Relaxed structures: Pm-3m YB6(111) on Pm-3m BaZrO3(100)

3 cells of YB6(111) on 5 of BaZrO3(100), with [10-1] along [011]; the film is strained by +2.7% and −1.2% in the plane and −0.7% along its normal. The learned potential PET-MAD placed the film on the substrate, for up to three pairs of terminations. DFT then relaxed up to 6 Å on each side of the interface, with the rest of the substrate held and the rest of the film rigid, and the same atoms of each slab alone.

The interface (90 B, 25 Ba, 75 O, 15 Y and 25 Zr atoms), relaxed in r2SCAN+rVV10:
230
Lattice="4.1947 4.1947 0 -12.5841 8.3894 0 0 0 44.8" pbc="T T F"
O -2.106 2.092 6.849
O 2.089 2.092 6.849
O -6.301 6.287 6.849
O -2.106 6.287 6.849
O -6.301 10.481 6.849
Ba -4.188 4.197 6.999
Ba 0.007 4.197 6.999
Ba -12.577 8.392 6.999
Ba -8.383 8.392 6.999
Ba -4.188 8.392 6.999
Zr -2.097 2.097 8.89
O -0.001 2.091 8.916
Zr 2.098 2.097 8.89
O -2.099 4.192 8.916
O 2.095 4.192 8.916
O -8.391 6.285 8.916
Zr -6.291 6.291 8.89
O -4.196 6.285 8.916
Zr -2.097 6.291 8.89
O -0.001 6.285 8.916
O -10.489 8.387 8.916
O -6.294 8.387 8.916
O -2.1 8.387 8.916
O -8.391 10.48 8.916
Zr -6.291 10.486 8.89
O -2.098 2.096 11.041
O 2.097 2.096 11.041
O -6.293 6.29 11.041
O -2.098 6.29 11.041
O -6.293 10.485 11.041
Ba 0 -0.001 11.064
Ba -4.194 4.194 11.064
Ba 0 4.194 11.064
Ba -8.389 8.389 11.064
Ba -4.194 8.389 11.064
Zr -2.097 2.097 13.13
O 0 2.097 13.13
Zr 2.097 2.097 13.13
O -6.292 4.195 13.13
O -2.097 4.195 13.13
O 2.097 4.195 13.13
O -8.389 6.292 13.13
Zr -6.292 6.292 13.13
O -4.195 6.292 13.13
Zr -2.097 6.292 13.13
O 0 6.292 13.13
O -10.487 8.389 13.13
O -6.292 8.389 13.13
O -8.389 10.487 13.13
Zr -6.292 10.487 13.13
Ba 0 0 15.228
O -2.097 2.097 15.228
O 2.097 2.097 15.228
Ba -4.195 4.195 15.228
Ba 0 4.195 15.228
O -6.292 6.292 15.228
O -2.097 6.292 15.228
Ba -8.389 8.389 15.228
Ba -4.195 8.389 15.228
O -6.292 10.487 15.228
Zr -2.097 2.097 17.325
O 0 2.097 17.325
Zr 2.097 2.097 17.325
O -6.292 4.195 17.325
O -2.097 4.195 17.325
O 2.097 4.195 17.325
O -8.389 6.292 17.325
Zr -6.292 6.292 17.325
O -4.195 6.292 17.325
Zr -2.097 6.292 17.325
O 0 6.292 17.325
O -10.487 8.389 17.325
O -6.292 8.389 17.325
O -8.389 10.487 17.325
Zr -6.292 10.487 17.325
Ba 0 0 19.422
O -2.097 2.097 19.422
O 2.097 2.097 19.422
Ba -4.195 4.195 19.422
Ba 0 4.195 19.422
O -6.292 6.292 19.422
O -2.097 6.292 19.422
Ba -8.389 8.389 19.422
Ba -4.195 8.389 19.422
O -6.292 10.487 19.422
O 0.003 6.284 21.402
Zr -2.111 2.1 21.513
O -6.306 4.207 21.545
O -2.105 4.196 21.475
O -8.391 6.289 21.498
Zr -6.292 6.296 21.503
O -4.188 6.289 21.543
Zr -2.087 6.286 21.509
O -10.464 8.378 21.458
O -6.304 8.403 21.484
Zr -10.48 10.487 21.5
O -8.384 10.502 21.493
Zr -6.287 10.493 21.515
O -0.002 2.104 21.551
O 2.114 4.185 21.562
O -2.281 2.177 23.618
Ba -4.207 4.161 23.619
Ba -0.029 4.211 23.609
O -1.873 6.281 23.604
O -6.322 6.481 23.603
Ba -12.507 8.391 23.623
Ba -8.372 8.407 23.576
Ba -4.226 8.398 23.608
O -10.441 10.232 23.595
O -6.311 10.491 23.694
O 2.119 4.2 25.166
O -4.224 6.269 25.284
O -8.387 6.386 25.338
O 0.008 2.141 25.477
O -2.1 4.19 25.47
O -2.153 8.394 25.458
O -8.343 10.408 25.524
Zr -2.007 2.102 25.632
Zr 2.17 2.226 25.569
Zr -6.343 6.196 25.591
Zr -2.225 6.248 25.629
Zr -6.25 10.486 25.79
O 0.006 6.295 26.175
O -6.031 8.369 26.192
O -10.709 8.478 26.17
B 3.066 3.342 28.04
B 1.505 3.739 27.99
B -2.54 4.722 27.998
B -8.12 6.149 28.022
B 2.635 4.885 28.06
B -4.079 5.201 28.056
B -2.906 6.282 28.125
B -8.529 7.689 28.144
Y -0.025 6.202 28.348
B -9.645 6.556 28.251
Y -11.214 8.778 28.346
Y -5.391 8.061 28.358
B 0.125 3.295 28.726
B -7.094 5.129 28.739
B -1.091 2.063 28.779
B -1.538 3.718 28.758
B -5.447 4.725 28.762
B -2.454 7.679 28.784
B -8.092 9.077 28.812
B -6.881 10.297 28.846
B -8.551 10.723 28.83
B -0.094 2.336 30.188
B -1.791 2.778 30.205
B -0.542 4.013 30.192
B -6.156 5.441 30.19
B -1.497 7.95 30.21
B -3.182 8.383 30.22
B -8.81 9.749 30.25
B -7.132 9.322 30.261
B -7.587 10.993 30.283
Y 2.445 3.947 30.796
Y -3.123 5.416 30.795
Y -8.705 6.769 30.858
B -3.08 2.352 31.141
B -0.128 5.309 31.13
B -5.721 6.717 31.129
B -4.476 7.954 31.145
B 0.81 1.399 31.17
B -0.574 7.001 31.167
B -11.336 8.098 31.171
B -6.166 8.399 31.182
B -10.098 9.324 31.153
B -3.78 3.049 32.577
B 0.856 5.56 32.561
B -0.832 6.004 32.575
B -4.736 6.956 32.562
B -6.419 7.397 32.581
B -10.341 8.361 32.583
B -5.178 8.644 32.585
B -12.027 8.813 32.591
B -10.782 10.045 32.582
Y -0.782 3 33.062
Y -6.375 4.399 33.062
Y -7.773 9.992 33.062
B 2.233 2.942 33.497
B 3.473 4.178 33.499
B -3.36 4.34 33.497
B 1.794 4.622 33.514
B -2.12 5.576 33.499
B -3.798 6.02 33.514
B -7.713 6.974 33.499
B -9.391 7.418 33.514
B -4.758 9.933 33.497
B 1.52 3.639 34.914
B -2.37 4.587 34.907
B 2.776 4.89 34.916
B -4.073 5.038 34.914
B -7.963 5.986 34.907
B -2.817 6.288 34.916
B -8.409 7.687 34.916
B -5.471 10.631 34.914
B -9.361 11.579 34.907
Y 0.157 6.265 35.327
Y -5.436 7.663 35.327
Y -11.029 9.061 35.327
B -0.996 1.984 35.831
B 0.232 3.215 35.831
B -5.361 4.613 35.831
B -2.394 7.577 35.831
B -7.987 8.975 35.831
B -6.759 10.206 35.831
B -1.434 3.649 35.853
B -7.027 5.048 35.853
B -8.425 10.64 35.853
B -0.011 2.235 37.28
B -1.67 2.677 37.305
B -0.46 3.889 37.304
B -6.053 5.287 37.304
B -1.409 7.828 37.28
B -3.068 8.27 37.305
B -7.002 9.226 37.28
B -8.661 9.668 37.305
B -7.451 10.88 37.304
Y 2.49 3.915 37.424
Y -3.103 5.314 37.424
Y -8.696 6.712 37.424
B 1.001 1.221 37.987
B -3.042 2.199 38.005
B 0.015 5.265 38
B -5.577 6.664 38
B -0.397 6.814 37.987
B -4.44 7.792 38.005
B -11.17 8.062 38
B -5.99 8.213 37.987
B -10.033 9.19 38.005

The strained slab of Pm-3m YB6(111) alone (90 B and 15 Y atoms), relaxed in r2SCAN+rVV10:
105
Lattice="4.1947 4.1947 0 -12.5841 8.3894 0 0 0 23.04" pbc="T T F"
B 3.081 3.444 6.532
B 1.521 3.88 6.496
B -2.578 4.779 6.536
B 2.664 4.996 6.484
B -4.133 5.171 6.478
B -8.124 6.222 6.532
B -3.041 6.335 6.501
B -9.684 6.655 6.497
B -8.544 7.774 6.482
Y 0.31 6.399 7.087
Y -5.524 7.559 7.085
Y -11.061 9.016 7.09
B -1.051 2.163 7.221
B 0.159 3.387 7.229
B -5.501 4.702 7.213
B -2.532 7.69 7.233
B -8.071 9.14 7.217
B -6.845 10.348 7.232
B -1.519 3.829 7.289
B -7.161 5.177 7.287
B -8.521 10.806 7.287
B -0.07 2.371 8.667
B -1.745 2.808 8.711
B -0.508 4.054 8.703
B -6.134 5.406 8.705
B -1.504 7.926 8.664
B -3.189 8.367 8.705
B -7.084 9.339 8.666
B -8.763 9.782 8.695
B -7.516 11.02 8.714
Y 2.449 3.944 9.267
Y -3.055 5.419 9.264
Y -8.728 6.734 9.264
B 0.848 1.421 9.635
B -3.038 2.38 9.639
B -0.086 5.329 9.634
B -5.705 6.696 9.637
B -0.547 7.017 9.633
B -4.467 7.946 9.635
B -11.29 8.111 9.642
B -6.161 8.395 9.634
B -10.043 9.353 9.63
B -3.764 3.078 11.059
B 0.882 5.591 11.054
B -0.802 6.03 11.058
B -4.722 6.977 11.053
B -6.406 7.419 11.059
B -10.31 8.38 11.053
B -5.17 8.659 11.057
B -11.995 8.827 11.059
B -10.753 10.062 11.057
Y -0.758 3.021 11.531
Y -6.351 4.419 11.531
Y -7.75 10.012 11.531
B 2.257 2.962 11.966
B 3.497 4.198 11.969
B -3.336 4.361 11.966
B 1.818 4.643 11.983
B -2.096 5.597 11.969
B -3.775 6.041 11.983
B -7.689 6.995 11.969
B -9.368 7.439 11.983
B -4.735 9.954 11.966
B 1.543 3.66 13.383
B -2.347 4.608 13.376
B 2.8 4.911 13.385
B -4.05 5.058 13.383
B -7.94 6.006 13.376
B -2.793 6.309 13.385
B -9.643 6.456 13.383
B -8.386 7.707 13.385
B -9.338 11.599 13.376
Y 0.181 6.285 13.797
Y -5.412 7.684 13.797
Y -11.005 9.082 13.797
B -0.973 2.005 14.3
B 0.256 3.236 14.3
B -1.411 3.67 14.323
B -5.337 4.634 14.3
B -7.004 5.068 14.323
B -2.371 7.598 14.3
B -7.964 8.996 14.3
B -6.735 10.227 14.3
B -8.402 10.661 14.323
B 0.013 2.255 15.749
B -1.386 7.848 15.749
B -6.978 9.246 15.749
B -1.647 2.697 15.774
B -0.437 3.91 15.773
B -6.03 5.308 15.773
B -3.045 8.29 15.774
B -8.638 9.688 15.774
B -7.428 10.901 15.773
Y 2.513 3.936 15.893
Y -3.08 5.334 15.893
Y -8.673 6.732 15.893
B 1.024 1.242 16.456
B -3.019 2.219 16.474
B 0.039 5.286 16.47
B -5.554 6.684 16.47
B -0.374 6.835 16.456
B -4.417 7.812 16.474
B -11.147 8.082 16.47
B -5.967 8.233 16.456
B -10.01 9.21 16.474

The interface (90 B, 25 Ba, 75 O, 15 Y and 25 Zr atoms), relaxed in r2SCAN+rVV10:
230
Lattice="4.1947 4.1947 0 -12.5841 8.3894 0 0 0 44.8" pbc="T T F"
Zr -2.099 2.093 6.934
O 0.002 2.095 6.906
O -6.289 4.192 6.907
O -2.094 4.192 6.907
O 2.101 4.192 6.907
O -8.387 6.289 6.906
Zr -6.294 6.288 6.934
O -4.192 6.289 6.906
Zr -2.099 6.288 6.934
O 0.002 6.289 6.906
O -10.483 8.387 6.907
O -6.289 8.387 6.907
Zr -10.489 10.483 6.934
O -8.387 10.484 6.906
Zr -6.294 10.483 6.934
Ba -4.197 4.192 8.841
Ba -0.002 4.192 8.841
Ba 4.193 4.192 8.841
Ba -8.391 8.387 8.841
Ba -4.197 8.387 8.841
O -2.095 2.096 8.916
O -6.29 6.29 8.916
O -2.095 6.291 8.916
O -10.485 10.485 8.916
O -6.29 10.485 8.916
Zr -2.1 2.096 11.036
O 0.001 2.095 11.027
Zr 2.095 2.096 11.036
O -6.289 4.194 11.028
O -2.094 4.194 11.028
O 2.1 4.194 11.028
O -8.388 6.289 11.027
Zr -6.294 6.291 11.036
O -4.193 6.289 11.027
Zr -2.1 6.291 11.036
O 0.001 6.289 11.027
O -10.484 8.388 11.028
O -6.289 8.388 11.028
O -8.388 10.484 11.027
Zr -6.294 10.486 11.036
Ba 0 0 13.111
O -2.097 2.097 13.111
O 2.097 2.097 13.111
Ba -4.195 4.195 13.111
Ba 0 4.195 13.111
O -6.292 6.292 13.111
O -2.097 6.292 13.111
Ba -8.389 8.389 13.111
Ba -4.195 8.389 13.111
O -6.292 10.487 13.111
Zr -2.097 2.097 15.209
O 0 2.097 15.209
Zr 2.097 2.097 15.209
O -6.292 4.195 15.209
O -2.097 4.195 15.209
O 2.097 4.195 15.209
O -8.389 6.292 15.209
Zr -6.292 6.292 15.209
O -4.195 6.292 15.209
Zr -2.097 6.292 15.209
O 0 6.292 15.209
O -10.487 8.389 15.209
O -6.292 8.389 15.209
O -8.389 10.487 15.209
Zr -6.292 10.487 15.209
Ba 0 0 17.306
O -2.097 2.097 17.306
O 2.097 2.097 17.306
Ba -4.195 4.195 17.306
Ba 0 4.195 17.306
O -6.292 6.292 17.306
O -2.097 6.292 17.306
Ba -8.389 8.389 17.306
Ba -4.195 8.389 17.306
O -6.292 10.487 17.306
Zr -2.097 2.097 19.404
O 0 2.097 19.404
Zr 2.097 2.097 19.404
O -6.292 4.195 19.404
O -2.097 4.195 19.404
O 2.097 4.195 19.404
O -8.389 6.292 19.404
Zr -6.292 6.292 19.404
O -4.195 6.292 19.404
Zr -2.097 6.292 19.404
O 0 6.292 19.404
O -10.487 8.389 19.404
O -6.292 8.389 19.404
O -8.389 10.487 19.404
Zr -6.292 10.487 19.404
O -2.045 2.065 21.443
Ba -4.205 4.182 21.448
Ba -0.004 4.157 21.433
O -2.144 6.32 21.424
Ba -8.383 8.409 21.532
Ba -4.198 8.412 21.49
O -10.459 10.453 21.507
Ba -8.38 12.568 21.485
O -6.37 6.406 21.571
O -6.255 10.443 21.599
O -0.017 6.237 23.317
Zr -2.147 2.03 23.537
O -2.131 4.145 23.523
O 2.128 4.138 23.453
O -6.275 4.242 23.518
Zr -2.091 6.238 23.52
O -4.192 6.315 23.463
O -10.463 8.406 23.511
O -0.021 2.109 23.58
Zr 2.084 2.082 23.604
Zr -6.241 6.316 23.666
O -8.382 10.473 23.728
Zr -6.282 10.566 23.783
O -8.348 6.346 23.893
O -6.235 8.436 23.885
O -2.39 1.829 25.536
Ba -4.171 3.99 25.451
Ba -0.136 4.142 25.485
O -1.961 6.326 25.483
Ba -3.952 8.231 25.468
Ba -0.193 0.154 25.595
O 1.893 2.088 25.739
Ba -8.33 8.497 25.753
O -5.778 6.187 25.941
O -6.453 11.03 25.931
B 1.936 2.16 27.238
B -1.956 3.282 28.037
B -2.237 4.854 28.026
B 2.93 3.347 28.101
B -5.043 9.139 28.112
B -9.164 10.232 28.095
B -3.453 3.808 28.185
B -8.197 6.145 28.161
Y -5.5 6.122 28.165
Y -10.745 7.178 28.212
B -3.494 8.824 28.233
B 0.708 1.716 28.41
Y 0.945 5.215 28.601
B -0.581 0.511 28.734
B -0.906 2.244 28.688
B -1.826 6.23 28.746
B -6.491 8.718 28.665
B -4.871 3.322 28.787
B -7.709 7.546 28.804
B -2.36 7.853 28.814
B -8.139 9.243 28.843
B 0.577 0.827 30.023
B 0.219 2.523 29.999
B -1.089 1.343 30.184
B -5.583 3.938 30.248
B -0.88 6.482 30.2
B -2.576 6.851 30.211
B -6.583 7.799 30.165
B -6.999 9.472 30.193
B -8.243 8.256 30.267
Y -9.491 10.871 30.713
Y -2.463 3.995 30.786
Y -3.898 9.486 30.862
B 0.566 3.825 31.01
B 1.803 5.111 31.143
B -5.144 5.225 31.132
B 0.08 5.524 31.116
B -3.889 6.443 31.106
B -5.583 6.896 31.101
B -11.165 8.27 31.074
B -6.532 10.774 31.098
B -9.504 7.818 31.161
B 1.475 4.058 32.5
B -0.216 4.484 32.497
B -4.145 5.482 32.534
B -5.832 5.93 32.549
B -9.771 6.85 32.548
B -4.595 7.166 32.528
B -10.218 8.544 32.541
B -7.258 11.502 32.522
B 1.022 5.741 32.551
Y -0.19 1.506 33.02
Y -1.588 7.099 33.02
Y -7.181 8.498 33.02
B -2.768 2.846 33.454
B 2.387 3.128 33.471
B -1.528 4.082 33.457
B -3.206 4.526 33.471
B -7.12 5.48 33.457
B -8.799 5.924 33.471
B -4.166 8.439 33.454
B -9.759 9.837 33.454
B -8.519 11.073 33.457
B 2.112 2.145 34.871
B -1.778 3.093 34.864
B 3.369 3.396 34.873
B -3.481 3.544 34.871
B -2.224 4.794 34.873
B -7.817 6.193 34.873
B -3.176 8.686 34.864
B -4.879 9.136 34.871
B -8.769 10.084 34.864
Y 0.749 4.771 35.285
Y -4.843 6.169 35.285
Y -10.436 7.567 35.285
B -0.404 0.49 35.788
B 0.825 1.721 35.788
B -0.842 2.155 35.811
B -1.802 6.083 35.788
B -0.574 7.314 35.788
B -7.395 7.481 35.788
B -2.24 7.748 35.811
B -6.167 8.712 35.788
B -7.833 9.146 35.811
B 0.582 0.741 37.238
B -0.817 6.334 37.238
B -6.41 7.732 37.238
B -1.078 1.183 37.262
B 0.132 2.395 37.261
B -5.461 3.793 37.261
B -2.476 6.775 37.262
B -8.069 8.174 37.262
B -6.859 9.386 37.261
Y -2.511 3.82 37.382
Y -3.909 9.412 37.382
Y -9.502 10.811 37.382
B 0.195 5.32 37.944
B -5.398 6.718 37.944
B -10.991 8.117 37.944
B 0.608 3.771 37.958
B 1.745 4.899 37.962
B -4.985 5.17 37.958
B -3.848 6.298 37.962
B -9.441 7.696 37.962
B -6.383 10.762 37.958
